Relaxed structures from a DFT study of NH3 adsorbed on Si-terminated NiSi2(111)

They can include metastable forms and reference structures, such as a clean host or a free molecule. Learned potentials proposed many of the starting structures, and made any amorphous part.

A slab (H3NNi36Si72), relaxed in rev-vdW-DF2 with the first 54 atoms held:
112
Lattice="11.5344 0 0 -5.7672 9.9891 0 0 0 25" pbc="T T F"
Si 0 2.22 6
Si 3.845 2.22 6
Si 7.69 2.22 6
Si -1.922 5.55 6
Si 1.922 5.55 6
Si 5.767 5.55 6
Si -3.845 8.879 6
Si 0 8.879 6
Si 3.845 8.879 6
Ni 1.922 1.11 6.785
Ni 5.767 1.11 6.785
Ni 9.612 1.11 6.785
Ni 0 4.44 6.785
Ni 3.845 4.44 6.785
Ni 7.69 4.44 6.785
Ni -1.922 7.769 6.785
Ni 1.922 7.769 6.785
Ni 5.767 7.769 6.785
Si 0 0 7.57
Si 3.845 0 7.57
Si 7.69 0 7.57
Si -1.922 3.33 7.57
Si 1.922 3.33 7.57
Si 5.767 3.33 7.57
Si -3.845 6.659 7.57
Si 0 6.659 7.57
Si 3.845 6.659 7.57
Si 1.922 1.11 9.139
Si 5.767 1.11 9.139
Si 9.612 1.11 9.139
Si 0 4.44 9.139
Si 3.845 4.44 9.139
Si 7.69 4.44 9.139
Si -1.922 7.769 9.139
Si 1.922 7.769 9.139
Si 5.767 7.769 9.139
Ni 0 0 9.924
Ni 3.845 0 9.924
Ni 7.69 0 9.924
Ni -1.922 3.33 9.924
Ni 1.922 3.33 9.924
Ni 5.767 3.33 9.924
Ni -3.845 6.659 9.924
Ni 0 6.659 9.924
Ni 3.845 6.659 9.924
Si 0 2.22 10.709
Si 3.845 2.22 10.709
Si 7.69 2.22 10.709
Si -1.922 5.55 10.709
Si 1.922 5.55 10.709
Si 5.767 5.55 10.709
Si -3.845 8.879 10.709
Si 0 8.879 10.709
Si 3.845 8.879 10.709
Si -1.888 3.309 12.271
Si 1.956 3.31 12.275
Si 5.8 3.308 12.272
Si -3.812 6.64 12.274
Si 0.035 6.64 12.271
Si 3.876 6.64 12.272
Si -5.735 9.972 12.272
Si -1.888 9.971 12.272
Si 1.955 9.97 12.27
Ni 0.034 2.198 13.066
Ni 3.883 2.198 13.066
Ni 7.726 2.195 13.065
Ni -1.883 5.527 13.061
Ni 1.958 5.531 13.066
Ni 5.8 5.526 13.061
Ni -3.809 8.862 13.061
Ni 0.039 8.86 13.065
Ni 3.878 8.86 13.064
Si 1.961 1.093 13.849
Si 0.044 4.414 13.848
Si 3.878 4.414 13.85
Si 7.729 4.416 13.835
Si -1.882 7.747 13.835
Si 5.805 7.747 13.834
Si 5.806 1.087 13.854
Si 9.65 1.087 13.854
Si 1.961 7.747 13.854
Si 0.049 2.183 15.449
Si 3.906 2.184 15.45
Si 7.745 2.194 15.442
Si -1.838 5.501 15.438
Si 1.978 5.525 15.449
Si 5.794 5.501 15.439
Si 0.05 8.844 15.442
Si 3.905 8.844 15.442
Si -3.789 8.88 15.439
Ni 7.746 4.415 16.134
Ni -1.873 7.733 16.135
Ni 5.829 7.734 16.132
Ni 1.978 1.087 16.162
Ni 5.825 1.076 16.166
Ni 9.666 1.076 16.166
Ni 0.065 4.402 16.161
Ni 3.892 4.403 16.162
Ni 1.978 7.74 16.166
Si -3.789 6.627 16.787
Si -1.876 3.304 16.899
Si 1.978 3.298 16.872
Si 5.831 3.305 16.902
Si 0.045 6.632 16.899
Si 3.91 6.632 16.902
Si -5.711 9.946 16.902
Si -1.869 9.946 16.901
Si 1.978 9.957 16.861
N -3.804 6.636 18.774
H -2.968 6.154 19.135
H 6.89 6.153 19.122
H -3.808 7.605 19.122

A slab (H3NNi36Si72), relaxed in rev-vdW-DF2 with the first 54 atoms held:
112
Lattice="11.5344 0 0 -5.7672 9.9891 0 0 0 25" pbc="T T F"
Si 0 2.22 6
Si 3.845 2.22 6
Si 7.69 2.22 6
Si -1.922 5.55 6
Si 1.922 5.55 6
Si 5.767 5.55 6
Si -3.845 8.879 6
Si 0 8.879 6
Si 3.845 8.879 6
Ni 1.922 1.11 6.785
Ni 5.767 1.11 6.785
Ni 9.612 1.11 6.785
Ni 0 4.44 6.785
Ni 3.845 4.44 6.785
Ni 7.69 4.44 6.785
Ni -1.922 7.769 6.785
Ni 1.922 7.769 6.785
Ni 5.767 7.769 6.785
Si 0 0 7.57
Si 3.845 0 7.57
Si 7.69 0 7.57
Si -1.922 3.33 7.57
Si 1.922 3.33 7.57
Si 5.767 3.33 7.57
Si -3.845 6.659 7.57
Si 0 6.659 7.57
Si 3.845 6.659 7.57
Si 1.922 1.11 9.139
Si 5.767 1.11 9.139
Si 9.612 1.11 9.139
Si 0 4.44 9.139
Si 3.845 4.44 9.139
Si 7.69 4.44 9.139
Si -1.922 7.769 9.139
Si 1.922 7.769 9.139
Si 5.767 7.769 9.139
Ni 0 0 9.924
Ni 3.845 0 9.924
Ni 7.69 0 9.924
Ni -1.922 3.33 9.924
Ni 1.922 3.33 9.924
Ni 5.767 3.33 9.924
Ni -3.845 6.659 9.924
Ni 0 6.659 9.924
Ni 3.845 6.659 9.924
Si 0 2.22 10.709
Si 3.845 2.22 10.709
Si 7.69 2.22 10.709
Si -1.922 5.55 10.709
Si 1.922 5.55 10.709
Si 5.767 5.55 10.709
Si -3.845 8.879 10.709
Si 0 8.879 10.709
Si 3.845 8.879 10.709
Si -1.889 3.311 12.27
Si 1.955 3.312 12.272
Si 5.802 3.311 12.272
Si -3.812 6.638 12.272
Si 0.034 6.638 12.272
Si 3.878 6.64 12.275
Si -5.736 9.969 12.272
Si -1.889 9.97 12.274
Si 1.958 9.97 12.272
Ni 0.033 2.201 13.064
Ni 3.881 2.203 13.061
Ni 7.729 2.201 13.065
Ni -1.886 5.525 13.065
Ni 1.956 5.528 13.066
Ni 5.806 5.527 13.066
Ni -3.812 8.856 13.061
Ni 0.039 8.857 13.061
Ni 3.881 8.861 13.066
Si 1.96 1.088 13.834
Si 5.807 1.088 13.835
Si 3.884 4.423 13.849
Si -1.883 7.746 13.835
Si 1.966 7.744 13.848
Si 5.801 7.744 13.849
Si 9.651 1.088 13.854
Si 0.038 4.417 13.854
Si 7.729 4.417 13.854
Si 0.06 2.185 15.442
Si 3.9 2.22 15.439
Si 7.74 2.185 15.443
Si -1.867 5.524 15.443
Si 1.972 5.513 15.449
Si -3.818 8.831 15.439
Si 0.085 8.83 15.438
Si 3.901 8.854 15.449
Si 5.829 5.514 15.45
Ni 1.984 1.074 16.133
Ni 5.817 1.073 16.135
Ni -1.865 7.745 16.135
Ni 9.668 1.08 16.166
Ni 0.053 4.406 16.166
Ni 3.901 4.417 16.163
Ni 7.748 4.406 16.166
Ni 1.987 7.732 16.16
Ni 5.815 7.732 16.163
Si -1.867 9.957 16.788
Si -1.867 3.298 16.862
Si 1.979 3.287 16.901
Si 5.82 3.286 16.902
Si -3.78 6.635 16.902
Si 0.047 6.634 16.9
Si 3.9 6.627 16.873
Si -5.702 9.962 16.901
Si 1.968 9.961 16.9
N -1.881 9.965 18.776
H 3.865 0.945 19.123
H -2.712 9.467 19.124
H -1.036 9.5 19.137
